Relaxed structures from a DFT study of these cases:
- Ge on In's site with added H near the interface of amorphous HfO2 on amorphous In3GaZn2O8
- Ge on In's site near the interface of amorphous HfO2 on amorphous In3GaZn2O8

They can include metastable forms and reference structures, such as a clean host or a free molecule. Learned potentials proposed many of the starting structures, and made any amorphous part.

A periodic cell (Ga10GeHf40In29O160Zn20, charge -1), relaxed in r2SCAN:
260
Lattice="11 0 0 0 11 0 0 0 26.6804" pbc="T T T"
O 4.322 5.714 0.317
In 1.72 9.249 0.285
O 5.041 10.991 0.505
Ga 0.825 4.075 0.742
O 3.475 8.244 0.717
In 9.606 1.828 0.946
O 10.486 5.373 0.888
Zn 5.025 1.865 1.071
O 0.418 7.745 1.113
O 6.968 5.294 1.423
Zn 6.899 7.397 1.419
O 7.415 9.634 1.459
O 8.851 7.327 1.559
In 9.619 9.371 1.808
O 0.536 2.608 1.888
O 0.705 10.175 1.921
O 1.918 5.019 2.022
In 4.833 9.502 1.972
In 1.819 0.946 2.094
In 3.653 6.478 2.106
Zn 7.222 0.398 2.266
In 8.858 5.263 2.319
O 3.528 2.164 2.4
Ga 0.732 6.45 2.423
O 9.23 0.389 2.472
O 6.365 2.239 2.521
Zn 5.91 4.101 2.474
O 9.09 3.194 2.732
O 5.38 7.597 2.749
O 3.127 10.403 2.99
O 2.126 7.319 3.315
Zn 3.001 3.777 3.355
O 4.57 5.005 3.484
O 5.802 10.684 3.532
O 10.507 5.865 3.668
Zn 4.308 0.9 3.78
In 1.561 9.225 3.799
In 10.943 3.435 3.95
O 10.283 9.063 3.911
Zn 7.726 2.419 3.955
O 0.706 1.299 4.198
O 7.863 5.623 4.22
In 9.975 0.124 4.519
In 5.775 6.569 4.647
In 9.244 7.367 4.702
O 1.837 3.807 4.912
O 7.275 8.076 4.938
O 8.029 0.701 4.95
In 6.666 9.952 5.322
O 3.562 1.43 5.43
O 9.748 3.661 5.633
O 7.006 3.104 5.66
Ga 8.049 4.658 5.838
O 3.89 6.877 5.769
O 1.891 9.128 5.885
In 1.573 1.478 6.149
In 2.616 5.242 6.247
O 6.282 5.492 6.37
O 4.764 9.752 6.388
O 10.768 0.132 6.516
O 9.86 8.014 6.593
Ga 3.458 8.443 6.582
Ga 4.271 0.491 6.845
In 7.632 1.471 6.944
Zn 5.456 3.62 6.866
Zn 0.3 9.241 6.977
O 7.467 10.4 7.216
O 5.569 1.628 7.45
O 8.793 5.371 7.421
O 0.958 5.573 7.428
In 10.507 4.018 7.647
O 3.793 4.227 7.588
O 2.727 0.472 7.836
O 0.853 2.373 7.946
Ga 9.062 7.108 7.932
O 9.059 2.385 8.1
Zn 6.3 6.135 8.148
In 10.354 0.663 8.534
O 3.11 8.124 8.484
O 7.461 7.583 8.771
O 6.332 4.231 8.878
O 0.537 9.761 8.904
Zn 1.181 6.528 9.031
In 6.998 9.712 9.076
O 10.311 7.114 9.328
Zn 5.423 1.316 9.436
Zn 2.142 2.087 9.373
In 2.661 10.043 9.385
In 4.377 4.443 9.644
O 4.927 10.412 9.61
O 7.281 1.302 9.739
O 9.035 10.116 9.679
In 8.017 3.421 9.78
O 10.035 4.331 9.808
O 5.097 6.649 9.81
O 4.003 2.434 9.935
O 2.738 5.695 10.163
Ge 3.462 7.41 10.186
Ga 10.372 8.88 10.204
O 10.457 1.234 10.511
O 1.585 7.798 10.609
O 2.366 0.461 10.823
Ga 9.718 5.953 10.849
In 6.895 7.131 11.054
O 1.682 3.037 11.15
O 7.937 5.313 11.193
O 6.729 9.201 11.153
In 8.518 0.628 11.252
O 9.097 7.712 11.366
O 3.724 8.756 11.368
In 10.644 3.076 11.615
Ga 5.138 10.044 11.564
Zn 0.75 0.362 11.827
O 8.544 2.75 11.785
O 10.936 9.577 11.939
In 3.601 1.927 11.981
O 4.103 4.11 12.057
In 2.094 4.845 12.094
O 5.446 0.849 12.233
O 10.907 5.3 12.155
O 5.545 6.754 12.641
In 1.452 8.239 12.704
Zn 8.073 4.254 12.934
O 10.822 1.468 13.127
In 9.207 8.83 13.133
O 8.19 10.761 13.079
Ga 5.056 5.125 13.242
O 2.273 6.426 13.452
O 2.628 1.008 13.6
O 5.146 9.814 13.6
O 6.408 4.021 13.789
O 1.194 3.866 13.909
O 10.753 7.555 13.88
Zn 5.881 8.034 14.036
Hf 6.334 0.389 14.221
O 7.769 7.931 14.239
O 9.267 4.67 14.389
Hf 0.104 5.641 14.378
Zn 3.368 10.364 14.371
Zn 9.713 0.695 14.635
O 2.29 8.747 14.619
Hf 1.146 2.003 14.69
O 4.344 5.292 14.978
O 5.222 1.915 15.088
O 8.02 0.445 15.434
Hf 3.128 6.955 15.374
O 0.427 10.907 15.356
O 10.374 2.402 15.642
Zn 8.358 6.755 15.569
O 4.884 7.953 15.7
Hf 5.834 3.904 15.762
O 1.545 5.811 15.947
O 5.75 10.699 16.114
O 2.435 2.376 16.217
O 6.99 5.462 16.34
O 10.062 5.992 16.25
O 3.053 10.735 16.303
O 7.504 2.836 16.393
Hf 9.275 3.91 16.39
Hf 1.322 9.739 16.675
Hf 4.318 1.206 16.828
O 7.634 7.921 17.097
Hf 5.81 8.925 17.205
Hf 7.805 0.962 17.346
O 4.641 3.4 17.315
O 2.467 7.847 17.283
O 10.78 8.302 17.395
O 0.125 4.09 17.589
Hf 0.65 6.439 17.692
O 9.484 10.696 17.673
Hf 2.013 3.326 17.9
O 8.646 4.67 18.191
O 5.931 1.275 18.279
O 9.236 2.08 18.288
Hf 7.101 6.025 18.325
O 5.287 7.383 18.43
Hf 9.027 8.824 18.353
O 4.488 9.904 18.521
O 7.219 10.049 18.509
O 1.27 10.67 18.474
O 3.353 1.881 18.663
O 2.187 5.172 18.745
O 0.892 2.139 19.127
Hf 10.478 0.568 19.25
O 5.978 4.808 19.291
Hf 5.23 3.002 19.421
Hf 10.054 3.68 19.432
Hf 3.596 8.152 19.365
O 10.68 5.863 19.509
O 8.349 7.186 19.502
O 1.475 7.712 19.734
O 9.996 9.492 20.018
Hf 5.898 10.706 20.033
Hf 2.496 0.674 20.083
O 6.819 2.428 20.48
O 4.511 1.038 20.714
O 9.823 1.945 20.726
O 8.696 4.498 20.708
Hf 1.526 5.772 20.654
O 3.62 6.593 20.664
O 2.715 9.704 20.724
O 5.088 9.045 20.906
O 0.639 0.179 21.012
O 0.476 3.995 21.047
O 4.285 3.693 21.118
Hf 9.294 6.335 21.149
Hf 0.702 9.07 21.195
O 7.334 10.656 21.378
O 2.297 1.928 21.706
O 0.101 6.977 21.884
Hf 7.493 3.463 21.981
Hf 0.316 2.141 22.097
O 8.034 7.606 22.09
Hf 4.401 5.491 22.21
O 6.413 5.185 22.369
O 2.261 5.629 22.539
Hf 4.146 2.145 22.643
Hf 3.911 9.124 22.589
Hf 8.216 9.522 22.657
O 1.967 8.556 22.814
O 10.231 9.393 22.797
O 4.177 0.028 23.102
O 8.855 5.352 23.069
O 6.186 2.343 23.232
O 8.895 2.6 23.273
O 4.819 7.354 23.262
O 4.036 4.045 23.606
O 0.603 0.667 23.73
O 0.439 3.246 23.813
Hf 7.255 6.578 23.8
Hf 1.348 6.863 23.83
O 7.278 8.642 24.249
O 8.616 10.913 24.243
Hf 9.724 4.192 24.541
O 3.218 1.842 24.553
Hf 7.515 1.691 24.675
Hf 10.508 10.235 24.7
O 3.761 9.181 24.838
O 6.125 0.174 24.911
O 10.929 5.897 24.892
O 5.752 5.772 24.991
O 2.804 6.291 25.037
O 0.589 8.49 25.238
Hf 4.112 0.108 25.257
Hf 1.173 1.872 25.289
O 8.033 3.501 25.48
O 8.405 6.254 25.476
Hf 3.856 4.288 25.581
Hf 4.485 7.364 25.593
Hf 7.281 9.877 26.068
O 10.828 0.549 26.204
O 10.59 3.104 26.177
O 9.287 9.133 26.202
O 5.291 3.115 26.323
O 2.156 3.513 26.274
Zn 6.747 4.665 26.307
Hf 10.031 7.102 26.347
O 2.368 0.294 26.476
O 6.052 8.264 26.527
O 7.915 0.95 26.628

A periodic cell (Ga10GeHf40In29O160Zn20, charge +1), relaxed in HSE06:
260
Lattice="11 0 0 0 11 0 0 0 26.6804" pbc="T T T"
O 4.343 5.795 0.331
In 1.716 9.256 0.262
O 5.036 0.045 0.538
O 3.476 8.303 0.724
Ga 0.839 4.083 0.757
O 10.518 5.406 0.924
In 9.649 1.831 0.952
Zn 5.042 1.901 1.111
O 0.405 7.802 1.123
O 7.037 5.324 1.427
Zn 6.906 7.412 1.422
O 7.428 9.673 1.465
O 8.86 7.365 1.588
In 9.611 9.411 1.784
In 1.909 0.961 1.931
O 0.602 2.603 1.922
O 0.699 10.235 1.899
O 1.945 5.071 1.981
In 4.847 9.535 1.963
In 3.662 6.543 2.109
Zn 7.205 0.433 2.248
In 8.9 5.272 2.348
Zn 5.926 4.144 2.413
Ga 0.734 6.468 2.398
O 9.229 0.425 2.474
O 3.558 2.174 2.461
O 6.444 2.3 2.5
O 9.182 3.222 2.804
O 5.382 7.644 2.766
O 3.111 10.43 2.934
Zn 3.025 3.845 3.3
O 2.115 7.372 3.27
O 4.615 5.052 3.444
O 5.768 10.727 3.546
O 10.501 5.969 3.658
In 1.522 9.265 3.678
Zn 4.204 0.858 3.863
O 10.248 9.118 3.883
Zn 7.749 2.435 3.955
In 0.017 3.39 4.016
O 7.904 5.639 4.249
O 0.657 1.317 4.324
In 9.939 0.146 4.5
In 9.222 7.403 4.637
In 5.764 6.577 4.657
O 1.865 4.021 4.807
O 8.003 0.682 4.94
O 7.265 8.094 4.911
In 6.621 9.948 5.307
O 3.476 1.336 5.538
O 7.087 3.095 5.689
O 9.843 3.727 5.681
O 3.823 6.91 5.676
O 1.843 9.341 5.733
Ga 8.118 4.65 5.843
In 1.524 1.098 6.253
In 2.613 5.276 6.276
O 6.301 5.48 6.342
O 4.735 9.729 6.336
O 10.624 0.032 6.522
O 9.937 7.872 6.521
Ga 3.344 8.487 6.483
Ga 4.267 0.424 6.939
In 7.638 1.426 6.935
Zn 5.508 3.602 6.878
Zn 0.291 9.179 6.937
O 7.43 10.369 7.2
O 5.58 1.597 7.435
O 8.77 5.297 7.487
O 3.861 4.298 7.574
O 1.092 5.463 7.63
In 10.594 3.952 7.697
O 2.746 0.276 7.947
O 0.854 2.212 7.933
Ga 9.194 7.027 7.922
O 9.074 2.303 8.081
Zn 6.527 5.999 8.143
O 2.823 8.084 8.214
In 10.311 0.58 8.571
O 7.585 7.552 8.745
O 0.464 9.75 8.832
O 6.35 4.127 8.896
Zn 1.484 6.801 9.019
In 7.056 9.68 9.084
O 10.42 6.995 9.284
Zn 2.153 1.854 9.361
Zn 5.466 1.305 9.453
In 2.582 9.723 9.496
In 4.35 4.408 9.595
O 5.053 10.382 9.606
O 7.327 1.239 9.777
In 8.053 3.325 9.777
O 10.056 4.199 9.8
O 9.045 10.041 9.755
O 3.996 2.407 9.896
O 5.35 6.52 9.858
Ga 10.492 8.813 10.27
O 10.479 1.178 10.533
O 2.918 5.903 10.471
O 1.253 8.078 10.707
O 2.372 0.323 10.808
Ga 9.859 5.867 10.767
Ge 4.134 7.096 10.992
In 7.186 7.091 10.955
O 1.693 2.983 11.135
O 8.044 5.264 11.174
O 6.693 9.04 11.165
In 8.583 0.573 11.299
O 9.238 7.645 11.341
O 3.739 8.755 11.262
Ga 5.191 10.069 11.527
In 10.658 3.006 11.619
O 8.554 2.7 11.789
Zn 0.779 0.33 11.897
In 3.56 1.863 11.935
O 4.066 4.01 12.075
O 10.927 5.219 12.148
O 10.763 9.68 12.125
O 5.419 0.847 12.21
In 2.067 4.755 12.166
O 5.117 6.718 12.472
In 1.238 8.23 12.787
Zn 8.104 4.215 12.93
O 8.036 10.665 13.049
In 9.082 8.776 13.116
O 10.804 1.476 13.164
Ga 4.952 5.027 13.276
O 2.209 6.431 13.439
O 5.114 9.801 13.543
O 2.597 0.973 13.564
O 6.425 4.143 13.791
O 1.204 3.838 13.94
O 10.605 7.5 13.928
O 7.631 7.588 13.94
Zn 5.803 8.032 13.967
Hf 6.312 0.383 14.209
O 9.274 4.596 14.408
Hf 0.069 5.594 14.395
Zn 3.336 10.337 14.366
O 2.232 8.735 14.6
Zn 9.741 0.71 14.722
Hf 1.16 1.968 14.72
O 4.305 5.282 14.983
O 5.228 1.933 15.073
O 8.011 0.446 15.409
Hf 3.073 6.959 15.373
O 0.449 10.915 15.384
Zn 8.29 6.713 15.517
O 4.857 7.943 15.648
O 10.418 2.397 15.696
Hf 5.844 3.898 15.779
O 1.507 5.793 15.939
O 5.728 10.689 16.075
O 2.459 2.382 16.228
O 10.023 5.968 16.25
O 3.053 10.735 16.293
O 7.505 2.828 16.382
Hf 9.281 3.89 16.429
O 6.961 5.461 16.368
Hf 1.327 9.731 16.708
Hf 4.308 1.221 16.821
O 7.64 7.954 17.007
O 2.428 7.842 17.237
Hf 5.789 8.917 17.177
Hf 7.8 0.96 17.34
O 4.673 3.392 17.321
O 10.768 8.3 17.395
O 0.111 4.104 17.618
Hf 0.621 6.429 17.685
O 9.467 10.707 17.675
Hf 1.994 3.329 17.91
O 8.633 4.668 18.21
O 5.93 1.265 18.275
O 9.227 2.087 18.283
Hf 7.083 6.021 18.338
Hf 9.012 8.827 18.336
O 5.295 7.384 18.411
O 4.486 9.886 18.509
O 7.195 10.035 18.474
O 1.266 10.678 18.485
O 3.355 1.899 18.664
O 2.17 5.173 18.741
O 0.892 2.14 19.135
Hf 10.472 0.574 19.253
O 5.979 4.805 19.306
Hf 5.234 2.995 19.435
Hf 3.63 8.152 19.418
Hf 10.038 3.69 19.453
O 10.678 5.886 19.521
O 8.335 7.205 19.483
O 1.511 7.725 19.748
O 10.007 9.499 19.996
Hf 5.879 10.692 20.009
Hf 2.489 0.692 20.086
O 6.822 2.433 20.489
O 4.511 1.036 20.707
O 9.825 1.957 20.725
O 8.696 4.523 20.733
Hf 1.528 5.788 20.654
O 3.63 6.562 20.668
O 2.71 9.728 20.741
O 5.055 9.026 20.894
O 0.634 0.198 21.011
O 0.477 4.006 21.045
Hf 9.294 6.362 21.144
O 4.319 3.692 21.154
Hf 0.703 9.085 21.19
O 7.314 10.624 21.351
O 2.304 1.938 21.713
O 0.106 6.996 21.883
Hf 7.473 3.483 21.985
Hf 0.322 2.159 22.086
O 8.034 7.625 22.094
Hf 4.398 5.496 22.242
O 6.416 5.214 22.394
O 2.259 5.643 22.548
Hf 3.897 9.151 22.603
Hf 4.154 2.153 22.654
Hf 8.21 9.538 22.657
O 1.962 8.573 22.822
O 10.223 9.414 22.794
O 4.215 0.044 23.118
O 8.87 5.39 23.082
O 6.193 2.359 23.255
O 8.883 2.637 23.278
O 4.796 7.387 23.273
O 4.039 4.051 23.642
O 0.603 0.69 23.723
O 0.421 3.259 23.822
Hf 7.271 6.597 23.802
Hf 1.351 6.879 23.829
O 8.618 10.927 24.244
O 7.291 8.658 24.261
Hf 9.716 4.227 24.549
O 3.209 1.83 24.559
Hf 7.537 1.715 24.678
Hf 10.516 10.262 24.684
O 3.744 9.218 24.849
O 6.139 0.206 24.949
O 10.938 5.924 24.915
O 5.758 5.819 25
O 2.814 6.322 25.051
O 0.593 8.521 25.241
Hf 4.132 0.131 25.268
Hf 1.173 1.915 25.261
O 8.041 3.518 25.49
O 8.418 6.261 25.491
Hf 3.852 4.358 25.609
Hf 4.494 7.41 25.592
Hf 7.306 9.9 26.068
O 10.851 0.584 26.19
O 10.598 3.139 26.214
O 9.306 9.161 26.217
O 2.169 3.522 26.284
Zn 6.769 4.709 26.302
O 5.266 3.213 26.418
Hf 10.033 7.121 26.365
O 2.381 0.311 26.511
O 7.958 0.972 26.634
O 6.049 8.319 26.552

A periodic cell (Ga10GeHf40In29O160Zn20, charge +1), relaxed in HSE06:
260
Lattice="11 0 0 0 11 0 0 0 26.6804" pbc="T T T"
O 4.341 5.783 0.33
In 1.72 9.25 0.273
O 5.031 0.033 0.558
O 3.476 8.292 0.741
Ga 0.843 4.072 0.758
O 10.527 5.399 0.93
In 9.652 1.822 0.952
Zn 5.029 1.896 1.1
O 0.411 7.791 1.135
O 7.025 5.324 1.43
Zn 6.916 7.42 1.43
O 7.445 9.648 1.468
O 8.872 7.355 1.617
In 9.633 9.399 1.797
O 0.598 2.599 1.928
O 0.722 10.207 1.935
In 1.897 0.943 1.97
O 1.944 5.048 2.002
In 4.841 9.522 1.977
In 3.664 6.525 2.105
Zn 7.213 0.43 2.198
In 8.893 5.264 2.335
Zn 5.921 4.13 2.407
Ga 0.736 6.455 2.404
O 9.243 0.409 2.482
O 3.547 2.165 2.453
O 6.42 2.281 2.512
O 9.163 3.212 2.784
O 5.379 7.631 2.78
O 3.119 10.413 2.994
Zn 3.02 3.827 3.317
O 2.125 7.339 3.293
O 4.608 5.037 3.448
O 5.796 10.714 3.543
O 10.511 5.93 3.667
In 1.555 9.228 3.743
Zn 4.255 0.874 3.834
O 10.292 9.107 3.915
Zn 7.748 2.405 3.95
In 10.997 3.413 3.99
O 7.901 5.635 4.234
O 0.671 1.33 4.303
In 9.969 0.144 4.509
In 5.784 6.554 4.641
In 9.238 7.386 4.64
O 1.864 3.948 4.849
O 7.277 8.08 4.917
O 8.037 0.675 4.955
In 6.659 9.945 5.299
O 3.51 1.372 5.497
O 7.067 3.074 5.675
O 9.813 3.697 5.656
Ga 8.087 4.634 5.821
O 3.866 6.858 5.769
O 1.882 9.146 5.832
In 1.545 1.28 6.225
In 2.611 5.229 6.3
O 6.283 5.448 6.325
O 4.756 9.735 6.346
O 10.709 0.061 6.527
O 9.892 7.923 6.529
Ga 3.443 8.447 6.523
Ga 4.279 0.451 6.898
In 7.64 1.435 6.946
Zn 5.488 3.593 6.895
Zn 0.282 9.187 6.953
O 7.435 10.379 7.197
O 5.583 1.6 7.439
O 8.752 5.328 7.433
O 1.006 5.521 7.537
O 3.835 4.262 7.614
In 10.525 3.983 7.676
O 2.73 0.358 7.861
O 0.861 2.307 7.928
Ga 9.078 7.078 7.893
O 9.083 2.309 8.083
Zn 6.478 6.01 8.122
O 3.127 8.084 8.454
In 10.348 0.587 8.568
O 7.491 7.586 8.705
O 6.351 4.123 8.882
O 0.553 9.731 8.852
Zn 1.181 6.577 9.119
In 7.07 9.703 9.081
O 10.258 7.028 9.288
Zn 2.115 2.036 9.396
In 2.623 9.975 9.447
Zn 5.46 1.3 9.464
O 4.954 10.399 9.569
O 7.327 1.21 9.739
In 4.385 4.402 9.661
O 5.259 6.534 9.724
O 9.103 10.057 9.704
In 8.049 3.346 9.775
O 10.033 4.262 9.787
O 4 2.405 9.909
Ge 3.75 7.37 10.018
O 2.8 5.867 10.199
Ga 10.476 8.799 10.278
O 10.496 1.223 10.513
O 1.165 7.895 10.697
O 2.34 0.448 10.823
Ga 9.729 5.914 10.818
O 1.697 3.081 11.113
In 6.983 7.103 11.074
O 3.678 8.711 11.134
O 6.691 9.137 11.094
O 7.958 5.274 11.159
In 8.593 0.593 11.272
O 9.114 7.674 11.378
Ga 5.141 10.043 11.512
In 10.665 3.062 11.625
O 8.56 2.716 11.756
Zn 0.761 0.359 11.909
In 3.583 1.926 11.961
O 4.101 4.13 11.988
In 2.095 4.856 12.108
O 10.9 5.252 12.125
O 10.814 9.667 12.079
O 5.401 0.844 12.182
O 5.506 6.756 12.545
In 1.285 8.209 12.753
Zn 8.077 4.203 12.925
O 8.072 10.724 13.033
O 10.786 1.502 13.149
In 9.131 8.82 13.14
Ga 5.053 5.135 13.204
O 2.207 6.426 13.444
O 5.081 9.798 13.506
O 2.594 1.008 13.556
O 6.392 4.032 13.75
O 1.204 3.849 13.878
O 10.646 7.504 13.905
Zn 5.812 8.02 13.989
Hf 6.308 0.365 14.192
O 7.698 7.895 14.204
O 9.261 4.621 14.384
Hf 0.075 5.598 14.375
Zn 3.326 10.355 14.36
O 2.245 8.739 14.572
Zn 9.722 0.728 14.712
Hf 1.148 2 14.703
O 4.335 5.302 14.925
O 5.218 1.91 15.059
O 7.998 0.442 15.41
Hf 3.081 6.955 15.355
O 0.434 10.925 15.366
Zn 8.33 6.763 15.566
O 10.401 2.425 15.672
Hf 5.829 3.903 15.734
O 4.841 7.952 15.67
O 1.518 5.778 15.932
O 5.713 10.676 16.064
O 2.442 2.391 16.216
O 10.036 5.972 16.241
O 6.988 5.444 16.341
O 3.034 10.742 16.29
O 7.495 2.827 16.375
Hf 9.254 3.91 16.412
Hf 1.31 9.738 16.696
Hf 4.307 1.221 16.807
O 7.614 7.917 17.096
O 2.396 7.845 17.22
Hf 5.782 8.915 17.181
Hf 7.794 0.965 17.335
O 4.67 3.384 17.293
O 10.746 8.298 17.402
O 0.102 4.104 17.612
Hf 0.625 6.433 17.67
O 9.463 10.702 17.682
Hf 1.984 3.332 17.901
O 8.632 4.673 18.21
O 5.92 1.265 18.268
O 9.223 2.086 18.285
Hf 7.084 6.023 18.326
O 5.269 7.379 18.413
Hf 9.004 8.827 18.362
O 4.48 9.888 18.515
O 7.193 10.047 18.483
O 1.257 10.677 18.483
O 3.348 1.907 18.66
O 2.168 5.173 18.74
O 0.884 2.142 19.134
Hf 10.465 0.575 19.253
O 5.967 4.802 19.29
Hf 5.227 2.997 19.417
Hf 10.039 3.688 19.444
Hf 3.629 8.153 19.421
O 10.68 5.885 19.521
O 8.33 7.19 19.508
O 1.511 7.728 19.755
O 9.998 9.498 20.017
Hf 5.877 10.697 20.011
Hf 2.484 0.692 20.078
O 6.809 2.421 20.486
Hf 1.527 5.786 20.65
O 4.501 1.031 20.708
O 9.819 1.956 20.728
O 8.697 4.511 20.738
O 3.628 6.562 20.674
O 2.707 9.732 20.751
O 5.052 9.025 20.896
O 0.631 0.199 21.011
O 0.474 4.002 21.048
Hf 9.296 6.35 21.145
O 4.321 3.686 21.152
Hf 0.704 9.084 21.195
O 7.303 10.616 21.367
O 2.302 1.934 21.714
O 0.108 6.992 21.889
Hf 7.471 3.466 21.978
Hf 0.321 2.157 22.082
O 8.041 7.617 22.108
Hf 4.4 5.486 22.235
O 6.419 5.202 22.395
O 2.26 5.634 22.547
Hf 4.152 2.144 22.649
Hf 3.897 9.146 22.602
Hf 8.21 9.53 22.664
O 1.962 8.569 22.829
O 10.224 9.411 22.806
O 4.217 0.037 23.128
O 8.871 5.38 23.093
O 6.193 2.347 23.262
O 8.876 2.626 23.286
O 4.795 7.382 23.279
O 4.039 4.041 23.638
O 0.603 0.68 23.733
O 0.42 3.247 23.827
Hf 7.276 6.585 23.803
Hf 1.353 6.869 23.824
O 7.292 8.647 24.271
O 8.614 10.916 24.265
O 3.209 1.821 24.567
Hf 9.718 4.213 24.55
Hf 7.531 1.709 24.686
Hf 10.518 10.251 24.691
O 10.94 5.915 24.917
O 3.741 9.21 24.86
O 6.138 0.196 24.969
O 5.759 5.809 25
O 2.815 6.312 25.052
Hf 4.13 0.122 25.276
Hf 1.176 1.903 25.267
O 0.596 8.51 25.254
O 8.048 3.505 25.506
O 8.419 6.258 25.505
Hf 3.853 4.348 25.602
Hf 4.495 7.4 25.588
Hf 7.312 9.881 26.069
O 10.854 0.571 26.205
O 10.603 3.129 26.218
O 9.313 9.146 26.228
O 2.172 3.518 26.285
Zn 6.773 4.707 26.302
O 5.272 3.205 26.415
Hf 10.043 7.112 26.364
O 2.383 0.303 26.531
O 6.046 8.31 26.56
O 7.948 0.962 26.66
